Relaxed structures from a DFT study of the etch step (*O)SiF3 + HF(g) → *OH + SiF4(g) (HF breaking the last Si-O back bond; once the site has reacted with 1 HF) on amorphous SiO2 with 4.1 OH per nm²

They can include metastable forms and reference structures, such as a clean host or a free molecule. Learned potentials proposed many of the starting structures, and made any amorphous part.

A slab (F4H12O58Si29), relaxed in r2SCAN+rVV10 with the first 34 atoms held:
103
Lattice="12.0481 0 0 -0.1842 12.0409 0 0 0 25" pbc="T T F"
H 6.495 8.504 6
H 1.397 2.37 6.221
H 5.891 4.253 6.189
H 11.44 11.547 6.235
O 0.269 11.591 6.618
O 0.771 2.226 6.933
O 8.161 3.645 7.092
H 10.633 4.226 7.212
Si 6.606 3.958 7.436
Si 6.571 8.685 7.449
Si 0.771 0.764 7.654
O 7.192 10.182 7.744
H 2.94 4.14 7.884
Si 9.444 3.98 8.027
O 5.941 2.668 8.148
O 7.549 7.546 8.092
O 5.076 8.57 8.086
O 2.237 0.405 8.21
O 6.488 5.182 8.481
O 9.145 0.083 8.704
O 11.695 0.874 8.784
O 9.067 5.368 8.81
O 3.884 10.753 8.875
O 9.703 2.679 8.951
Si 7.654 6.183 8.968
Si 7.948 10.878 9.001
Si 3.326 0.06 9.347
Si 10.2 1.178 9.301
Si 4.285 9.267 9.312
O 8.806 9.659 9.647
O 2.968 8.441 9.835
O 6.863 11.426 10.101
O 5.329 9.28 10.562
O 2.308 11.819 10.685
Si 3.016 4.294 9.33
O 3.006 5.888 9.477
O 4.472 1.164 9.661
Si 5.36 2.515 9.658
O 4.388 3.749 9.99
O 1.812 3.569 10.138
O 7.294 6.464 10.505
Si 2.835 7.026 10.58
O 6.557 2.628 10.761
O 10.354 1.111 10.902
Si 9.161 9.464 11.23
O 1.384 6.788 11.277
O 11.743 3.299 11.549
O 10.641 9.99 11.533
O 4.107 7.048 11.598
Si 1.315 3.309 11.661
O 8.985 7.947 11.741
Si 7.093 11.51 11.716
O 9.069 3.213 11.78
Si 10.482 2.368 11.919
Si 4.975 8.396 11.926
O 7.991 0.88 12.025
Si 7.629 2.446 11.954
Si 7.653 7.044 11.965
Si 1.985 0.273 12.132
O 8.11 10.331 12.104
O 1.938 1.907 12.214
O 0.309 11.773 12.335
O 6.398 7.918 12.53
O 1.743 4.573 12.613
Si 1.189 6.106 12.745
H 8.566 5.18 12.774
Si 11.401 10.584 12.83
O 5.847 11.446 12.752
O 4.052 9.282 12.905
O 7.936 5.864 13.031
O 2.726 11.605 13.253
O 10.747 1.838 13.406
O 7.117 2.847 13.44
O 11.744 6.061 13.405
O 0.198 9.333 13.412
O 1.955 7.187 13.699
O 10.358 11.26 13.882
Si 3.375 10.302 13.972
Si 1.159 8.454 14.382
Si 5.916 11.468 14.414
Si 10.307 0.713 14.495
H 7.426 9.812 14.633
O 8.77 1.11 14.819
Si 7.419 1.977 14.791
F 7.973 8.074 14.835
O 2.3 9.483 14.879
O 4.53 10.843 14.947
O 6.194 0.948 14.967
Si 11.497 6.304 15.019
O 7.197 10.682 14.969
O 9.894 6.382 15.232
O 0.164 7.715 15.441
O 11.208 0.792 15.826
Si 8.55 6.977 15.802
O 0.045 5.104 15.902
O 7.584 3.044 16.027
H 7.15 3.903 15.957
F 7.457 5.859 15.984
H 11.477 4.417 16.189
H 11.03 1.543 16.403
H 9.069 3.221 16.481
F 10.013 3.3 16.686
F 8.746 7.647 17.199

A slab (F4H12O58Si29), relaxed in r2SCAN+rVV10 with the first 34 atoms held:
103
Lattice="12.0481 0 0 -0.1842 12.0409 0 0 0 25" pbc="T T F"
H 6.495 8.504 6
H 1.397 2.37 6.221
H 5.891 4.253 6.189
H 11.44 11.547 6.235
O 0.269 11.591 6.618
O 0.771 2.226 6.933
O 8.161 3.645 7.092
H 10.633 4.226 7.212
Si 6.606 3.958 7.436
Si 6.571 8.685 7.449
Si 0.771 0.764 7.654
O 7.192 10.182 7.744
H 2.94 4.14 7.884
Si 9.444 3.98 8.027
O 5.941 2.668 8.148
O 7.549 7.546 8.092
O 5.076 8.57 8.086
O 2.237 0.405 8.21
O 6.488 5.182 8.481
O 9.145 0.083 8.704
O 11.695 0.874 8.784
O 9.067 5.368 8.81
O 3.884 10.753 8.875
O 9.703 2.679 8.951
Si 7.654 6.183 8.968
Si 7.948 10.878 9.001
Si 3.326 0.06 9.347
Si 10.2 1.178 9.301
Si 4.285 9.267 9.312
O 8.806 9.659 9.647
O 2.968 8.441 9.835
O 6.863 11.426 10.101
O 5.329 9.28 10.562
O 2.308 11.819 10.685
Si 3.014 4.295 9.33
O 3.005 5.889 9.476
O 4.472 1.164 9.661
Si 5.36 2.516 9.658
O 4.386 3.749 9.99
O 1.81 3.572 10.14
O 7.295 6.466 10.505
Si 2.835 7.026 10.58
O 6.554 2.632 10.765
O 10.351 1.109 10.902
Si 9.162 9.464 11.23
O 1.385 6.788 11.279
O 11.741 3.296 11.55
O 10.644 9.987 11.531
O 4.109 7.046 11.596
Si 1.313 3.31 11.663
O 8.983 7.949 11.747
Si 7.093 11.509 11.715
O 9.068 3.212 11.781
Si 10.48 2.366 11.92
Si 4.972 8.397 11.924
O 7.984 0.881 12.028
Si 7.627 2.448 11.957
Si 7.649 7.047 11.966
Si 1.986 0.275 12.132
O 8.116 10.335 12.102
O 1.939 1.908 12.214
O 0.31 11.775 12.333
O 6.396 7.925 12.53
O 1.737 4.573 12.617
Si 1.187 6.108 12.747
O 5.846 11.436 12.748
H 8.563 5.192 12.792
Si 11.405 10.582 12.826
O 4.043 9.282 12.899
O 7.919 5.868 13.036
O 2.727 11.608 13.254
O 10.744 1.834 13.406
O 7.123 2.849 13.446
O 11.74 6.07 13.404
O 0.207 9.331 13.404
O 1.957 7.185 13.703
O 10.365 11.255 13.884
Si 3.374 10.301 13.97
Si 1.162 8.455 14.381
Si 5.917 11.459 14.41
Si 10.308 0.708 14.495
H 7.383 9.778 14.687
O 8.769 1.097 14.817
Si 7.419 1.966 14.79
F 7.809 8.023 14.947
O 2.3 9.485 14.88
O 4.533 10.833 14.946
O 6.191 0.94 14.957
Si 11.471 6.331 15.012
O 7.202 10.679 14.966
O 9.866 6.467 15.183
O 0.166 7.724 15.442
O 11.206 0.793 15.827
O -0.032 5.125 15.917
Si 8.526 6.958 15.852
O 7.579 3.015 16.041
H 7.147 3.875 15.985
F 7.512 5.774 16.074
H 11.39 4.441 16.189
H 11.023 1.542 16.405
H 9.048 3.207 16.491
F 9.993 3.303 16.696
F 8.768 7.613 17.249

A slab (F4H12O58Si29), relaxed in r2SCAN+rVV10 with the first 34 atoms held:
103
Lattice="12.0481 0 0 -0.1842 12.0409 0 0 0 25" pbc="T T F"
H 6.495 8.504 6
H 1.397 2.37 6.221
H 5.891 4.253 6.189
H 11.44 11.547 6.235
O 0.269 11.591 6.618
O 0.771 2.226 6.933
O 8.161 3.645 7.092
H 10.633 4.226 7.212
Si 6.606 3.958 7.436
Si 6.571 8.685 7.449
Si 0.771 0.764 7.654
O 7.192 10.182 7.744
H 2.94 4.14 7.884
Si 9.444 3.98 8.027
O 5.941 2.668 8.148
O 7.549 7.546 8.092
O 5.076 8.57 8.086
O 2.237 0.405 8.21
O 6.488 5.182 8.481
O 9.145 0.083 8.704
O 11.695 0.874 8.784
O 9.067 5.368 8.81
O 3.884 10.753 8.875
O 9.703 2.679 8.951
Si 7.654 6.183 8.968
Si 7.948 10.878 9.001
Si 3.326 0.06 9.347
Si 10.2 1.178 9.301
Si 4.285 9.267 9.312
O 8.806 9.659 9.647
O 2.968 8.441 9.835
O 6.863 11.426 10.101
O 5.329 9.28 10.562
O 2.308 11.819 10.685
Si 3.022 4.294 9.333
O 3.011 5.889 9.483
O 4.471 1.164 9.659
Si 5.367 2.512 9.664
O 4.391 3.746 9.99
O 1.815 3.582 10.153
O 7.279 6.442 10.506
Si 2.847 7.028 10.584
O 6.553 2.618 10.777
O 10.363 1.112 10.901
Si 9.169 9.459 11.223
O 1.39 6.789 11.283
O 11.733 3.304 11.546
O 10.649 9.981 11.539
O 4.115 7.051 11.604
Si 1.303 3.304 11.665
O 8.997 7.931 11.673
Si 7.1 11.51 11.711
O 9.059 3.21 11.787
Si 10.471 2.37 11.92
Si 4.993 8.397 11.932
O 8.008 0.871 12.01
Si 7.621 2.435 11.983
Si 7.666 7.04 11.952
Si 1.99 0.267 12.137
O 8.126 10.333 12.107
O 1.925 1.902 12.219
O 0.32 11.754 12.355
O 6.422 7.926 12.524
O 1.713 4.567 12.641
Si 1.18 6.109 12.742
O 5.862 11.436 12.749
H 8.565 5.176 12.8
Si 11.395 10.577 12.842
O 4.056 9.278 12.905
O 7.98 5.901 13.046
O 2.74 11.603 13.254
O 10.753 1.843 13.407
O 11.732 6.069 13.424
O 0.179 9.316 13.438
O 7.12 2.816 13.465
O 1.947 7.171 13.716
O 10.348 11.262 13.884
Si 3.394 10.302 13.975
Si 1.171 8.459 14.389
F 8.927 8.555 14.399
H 7.868 10.303 14.357
Si 5.931 11.437 14.414
Si 10.298 0.723 14.496
O 8.753 1.073 14.797
Si 7.401 1.976 14.855
O 2.309 9.483 14.879
O 7.124 10.493 14.937
O 6.192 0.909 14.967
Si 11.478 6.342 15.021
O 4.539 10.833 14.959
O 9.911 6.396 15.368
O 0.198 7.708 15.475
Si 8.817 7.549 15.605
F 7.384 6.962 15.719
O 11.209 0.799 15.821
O -0.066 5.053 15.908
H 0.872 4.872 16.01
O 7.408 2.986 16.1
H 11.026 1.554 16.394
H 8.264 3.268 16.441
H 10.926 3.986 16.409
F 10.276 3.329 16.668
F 9.146 8.336 16.914

A slab (H12O58Si28), relaxed in r2SCAN+rVV10 with the first 34 atoms held:
98
Lattice="12.0481 0 0 -0.1842 12.0409 0 0 0 25" pbc="T T F"
H 6.495 8.504 6
H 1.397 2.37 6.221
H 5.891 4.253 6.189
H 11.44 11.547 6.235
O 0.269 11.591 6.618
O 0.771 2.226 6.933
O 8.161 3.645 7.092
H 10.633 4.226 7.212
Si 6.606 3.958 7.436
Si 6.571 8.685 7.449
Si 0.771 0.764 7.654
O 7.192 10.182 7.744
H 2.94 4.14 7.884
Si 9.444 3.98 8.027
O 5.941 2.668 8.148
O 7.549 7.546 8.092
O 5.076 8.57 8.086
O 2.237 0.405 8.21
O 6.488 5.182 8.481
O 9.145 0.083 8.704
O 11.695 0.874 8.784
O 9.067 5.368 8.81
O 3.884 10.753 8.875
O 9.703 2.679 8.951
Si 7.654 6.183 8.968
Si 7.948 10.878 9.001
Si 3.326 0.06 9.347
Si 10.2 1.178 9.301
Si 4.285 9.267 9.312
O 8.806 9.659 9.647
O 2.968 8.441 9.835
O 6.863 11.426 10.101
O 5.329 9.28 10.562
O 2.308 11.819 10.685
Si 3.018 4.304 9.333
O 3.03 5.897 9.474
O 4.472 1.162 9.658
Si 5.36 2.512 9.661
O 4.387 3.745 9.99
O 1.809 3.607 10.157
O 7.288 6.445 10.509
Si 2.846 7.027 10.585
O 6.54 2.614 10.785
O 10.34 1.112 10.902
Si 9.177 9.467 11.222
O 1.398 6.788 11.275
O 11.723 3.297 11.53
O 10.656 9.994 11.515
O 4.12 7.05 11.601
Si 1.293 3.327 11.671
O 8.985 7.949 11.714
Si 7.098 11.502 11.709
O 9.042 3.217 11.778
Si 10.46 2.378 11.91
Si 7.651 7.059 11.95
Si 4.976 8.404 11.932
O 7.994 0.866 12.033
Si 7.614 2.428 11.981
Si 1.987 0.288 12.132
O 8.137 10.34 12.108
O 1.937 1.925 12.21
O 0.298 11.814 12.329
O 6.408 7.931 12.531
O 1.668 4.587 12.651
H 8.487 5.136 12.728
Si 1.142 6.136 12.748
O 5.857 11.404 12.737
Si 11.415 10.598 12.809
O 4.033 9.285 12.894
O 7.97 5.893 13.037
O 11.667 6.169 13.319
O 2.719 11.612 13.258
O 10.72 1.855 13.4
O 0.253 9.367 13.358
O 7.135 2.806 13.478
O 1.931 7.187 13.714
O 10.35 11.255 13.862
Si 3.372 10.304 13.975
H 8.983 6.762 14.335
Si 1.156 8.475 14.376
H 7.908 10.263 14.384
Si 5.943 11.377 14.399
Si 10.322 0.715 14.48
Si 7.427 1.934 14.847
Si 11.143 6.633 14.818
O 9.674 7.289 14.768
O 8.788 1.054 14.861
O 2.302 9.489 14.891
O 7.115 10.401 14.91
O 4.538 10.817 14.949
O 6.239 0.849 14.954
O 0.104 7.793 15.404
O 11.217 5.276 15.71
O 11.298 0.771 15.763
H 6.944 3.745 16.048
O 7.491 2.959 16.091
H 11.323 1.574 16.286
H 10.816 5.308 16.581

A slab (H12O58Si28), relaxed in r2SCAN+rVV10 with the first 34 atoms held:
98
Lattice="12.0481 0 0 -0.1842 12.0409 0 0 0 25" pbc="T T F"
H 6.495 8.504 6
H 1.397 2.37 6.221
H 5.891 4.253 6.189
H 11.44 11.547 6.235
O 0.269 11.591 6.618
O 0.771 2.226 6.933
O 8.161 3.645 7.092
H 10.633 4.226 7.212
Si 6.606 3.958 7.436
Si 6.571 8.685 7.449
Si 0.771 0.764 7.654
O 7.192 10.182 7.744
H 2.94 4.14 7.884
Si 9.444 3.98 8.027
O 5.941 2.668 8.148
O 7.549 7.546 8.092
O 5.076 8.57 8.086
O 2.237 0.405 8.21
O 6.488 5.182 8.481
O 9.145 0.083 8.704
O 11.695 0.874 8.784
O 9.067 5.368 8.81
O 3.884 10.753 8.875
O 9.703 2.679 8.951
Si 7.654 6.183 8.968
Si 7.948 10.878 9.001
Si 3.326 0.06 9.347
Si 10.2 1.178 9.301
Si 4.285 9.267 9.312
O 8.806 9.659 9.647
O 2.968 8.441 9.835
O 6.863 11.426 10.101
O 5.329 9.28 10.562
O 2.308 11.819 10.685
Si 3.019 4.304 9.333
O 3.031 5.898 9.474
O 4.473 1.162 9.658
Si 5.361 2.512 9.661
O 4.387 3.745 9.99
O 1.809 3.608 10.158
O 7.287 6.443 10.51
Si 2.846 7.027 10.585
O 6.541 2.614 10.785
O 10.341 1.112 10.902
Si 9.177 9.467 11.222
O 1.397 6.787 11.275
O 11.724 3.298 11.53
O 10.656 9.994 11.516
O 4.12 7.051 11.601
Si 1.294 3.327 11.671
O 8.985 7.948 11.711
Si 7.099 11.502 11.709
O 9.043 3.217 11.776
Si 10.461 2.378 11.91
Si 7.65 7.058 11.949
Si 4.977 8.405 11.932
O 7.996 0.866 12.031
Si 7.615 2.428 11.98
Si 1.987 0.288 12.132
O 8.137 10.339 12.108
O 1.937 1.925 12.209
O 0.299 11.812 12.33
O 6.408 7.93 12.531
O 1.669 4.586 12.651
H 8.489 5.138 12.735
Si 1.143 6.135 12.749
O 5.858 11.408 12.738
Si 11.414 10.597 12.811
O 4.035 9.287 12.895
O 7.97 5.896 13.041
O 11.669 6.167 13.323
O 2.72 11.613 13.258
O 10.722 1.855 13.4
O 0.251 9.366 13.361
O 7.135 2.806 13.477
O 1.934 7.188 13.712
O 10.35 11.255 13.864
Si 3.374 10.305 13.975
H 8.981 6.79 14.332
Si 1.158 8.475 14.376
H 7.915 10.276 14.394
Si 5.944 11.38 14.4
Si 10.323 0.716 14.48
Si 7.428 1.936 14.846
Si 11.138 6.64 14.816
O 9.678 7.318 14.754
O 8.789 1.055 14.859
O 2.303 9.49 14.891
O 7.114 10.402 14.911
O 6.239 0.851 14.956
O 4.539 10.819 14.95
O 0.11 7.789 15.406
O 11.181 5.284 15.712
O 11.297 0.771 15.765
H 6.946 3.749 16.045
O 7.494 2.963 16.088
H 11.322 1.574 16.288
H 10.736 5.314 16.562

A slab (H12O58Si28), relaxed in r2SCAN+rVV10 with the first 34 atoms held:
98
Lattice="12.0481 0 0 -0.1842 12.0409 0 0 0 25" pbc="T T F"
H 6.495 8.504 6
H 1.397 2.37 6.221
H 5.891 4.253 6.189
H 11.44 11.547 6.235
O 0.269 11.591 6.618
O 0.771 2.226 6.933
O 8.161 3.645 7.092
H 10.633 4.226 7.212
Si 6.606 3.958 7.436
Si 6.571 8.685 7.449
Si 0.771 0.764 7.654
O 7.192 10.182 7.744
H 2.94 4.14 7.884
Si 9.444 3.98 8.027
O 5.941 2.668 8.148
O 7.549 7.546 8.092
O 5.076 8.57 8.086
O 2.237 0.405 8.21
O 6.488 5.182 8.481
O 9.145 0.083 8.704
O 11.695 0.874 8.784
O 9.067 5.368 8.81
O 3.884 10.753 8.875
O 9.703 2.679 8.951
Si 7.654 6.183 8.968
Si 7.948 10.878 9.001
Si 3.326 0.06 9.347
Si 10.2 1.178 9.301
Si 4.285 9.267 9.312
O 8.806 9.659 9.647
O 2.968 8.441 9.835
O 6.863 11.426 10.101
O 5.329 9.28 10.562
O 2.308 11.819 10.685
Si 3.019 4.304 9.333
O 3.028 5.898 9.476
O 4.472 1.162 9.658
Si 5.36 2.512 9.661
O 4.387 3.746 9.99
O 1.809 3.608 10.158
O 7.287 6.443 10.51
Si 2.845 7.028 10.586
O 6.54 2.613 10.787
O 10.34 1.111 10.902
Si 9.178 9.466 11.222
O 1.396 6.789 11.278
O 11.722 3.297 11.527
O 10.658 9.993 11.515
O 4.12 7.051 11.602
Si 1.292 3.328 11.671
O 8.985 7.947 11.71
Si 7.1 11.501 11.709
O 9.042 3.216 11.776
Si 10.46 2.378 11.909
Si 7.65 7.059 11.949
Si 4.976 8.405 11.932
O 7.994 0.865 12.034
Si 7.614 2.427 11.982
Si 1.988 0.289 12.132
O 8.139 10.339 12.108
O 1.936 1.926 12.21
O 0.3 11.813 12.329
O 6.408 7.933 12.53
O 1.664 4.587 12.653
H 8.487 5.141 12.742
O 5.859 11.402 12.737
Si 1.14 6.137 12.752
Si 11.416 10.596 12.809
O 4.033 9.287 12.894
O 7.968 5.9 13.044
O 11.667 6.172 13.327
O 2.721 11.615 13.258
O 10.722 1.854 13.399
O 0.257 9.366 13.357
O 7.137 2.805 13.48
O 1.933 7.187 13.718
O 10.352 11.254 13.862
Si 3.375 10.306 13.975
H 8.976 6.817 14.334
Si 1.16 8.478 14.377
H 7.908 10.249 14.378
Si 5.947 11.373 14.398
Si 10.326 0.714 14.479
O 9.679 7.349 14.74
Si 7.43 1.932 14.848
Si 11.132 6.657 14.815
O 8.793 1.055 14.862
O 2.304 9.493 14.892
O 7.118 10.395 14.907
O 4.541 10.816 14.95
O 6.244 0.845 14.954
O 0.108 7.8 15.408
O 11.161 5.307 15.72
O 11.305 0.772 15.76
O 7.489 2.955 16.094
H 6.926 3.73 16.061
H 11.336 1.577 16.278
H 10.75 5.357 16.585

A slab (H12O58Si28), relaxed in r2SCAN+rVV10 with the first 34 atoms held:
98
Lattice="12.0481 0 0 -0.1842 12.0409 0 0 0 25" pbc="T T F"
H 6.495 8.504 6
H 1.397 2.37 6.221
H 5.891 4.253 6.189
H 11.44 11.547 6.235
O 0.269 11.591 6.618
O 0.771 2.226 6.933
O 8.161 3.645 7.092
H 10.633 4.226 7.212
Si 6.606 3.958 7.436
Si 6.571 8.685 7.449
Si 0.771 0.764 7.654
O 7.192 10.182 7.744
H 2.94 4.14 7.884
Si 9.444 3.98 8.027
O 5.941 2.668 8.148
O 7.549 7.546 8.092
O 5.076 8.57 8.086
O 2.237 0.405 8.21
O 6.488 5.182 8.481
O 9.145 0.083 8.704
O 11.695 0.874 8.784
O 9.067 5.368 8.81
O 3.884 10.753 8.875
O 9.703 2.679 8.951
Si 7.654 6.183 8.968
Si 7.948 10.878 9.001
Si 3.326 0.06 9.347
Si 10.2 1.178 9.301
Si 4.285 9.267 9.312
O 8.806 9.659 9.647
O 2.968 8.441 9.835
O 6.863 11.426 10.101
O 5.329 9.28 10.562
O 2.308 11.819 10.685
Si 3.025 4.298 9.329
O 3.02 5.893 9.469
O 4.47 1.165 9.66
Si 5.366 2.513 9.664
O 4.392 3.748 9.99
O 1.818 3.587 10.147
O 7.285 6.48 10.503
Si 2.849 7.024 10.577
O 6.542 2.616 10.786
O 10.361 1.096 10.901
Si 9.167 9.466 11.227
O 1.396 6.785 11.27
O 11.74 3.288 11.529
O 10.644 10.008 11.523
O 4.119 7.043 11.596
Si 1.307 3.31 11.659
Si 7.093 11.515 11.706
O 9.058 3.187 11.751
O 8.992 7.959 11.754
Si 10.465 2.375 11.897
Si 4.981 8.397 11.924
O 7.987 0.872 12.035
Si 7.624 2.448 11.98
Si 7.66 7.041 11.967
Si 1.995 0.28 12.134
O 8.129 10.348 12.112
O 1.946 1.914 12.215
O 0.311 11.796 12.348
O 6.41 7.947 12.522
O 1.702 4.572 12.635
Si 1.166 6.113 12.733
O 5.843 11.406 12.728
Si 11.403 10.599 12.818
O 4.022 9.27 12.888
O 7.955 5.832 12.974
O 11.698 6.101 13.347
O 2.729 11.605 13.261
O 10.74 1.867 13.399
O 0.204 9.348 13.392
O 7.123 2.789 13.48
H 8.605 6.003 13.675
O 1.926 7.18 13.709
O 10.355 11.265 13.887
Si 3.373 10.289 13.968
H 7.805 10.186 14.184
Si 1.146 8.462 14.372
Si 5.937 11.369 14.385
Si 10.318 0.743 14.474
Si 7.416 1.923 14.84
O 8.782 1.049 14.856
Si 11.355 6.418 14.921
O 9.738 6.668 14.93
O 2.286 9.485 14.882
O 7.151 10.413 14.854
O 4.542 10.789 14.948
O 6.233 0.828 14.969
O 0.116 7.754 15.422
O 11.299 0.995 15.74
H 11.511 4.33 15.756
H 9.32 6.827 15.779
O 11.809 5.228 15.915
O 7.472 2.943 16.093
H 6.848 3.671 16.083
H 11.247 0.41 16.497
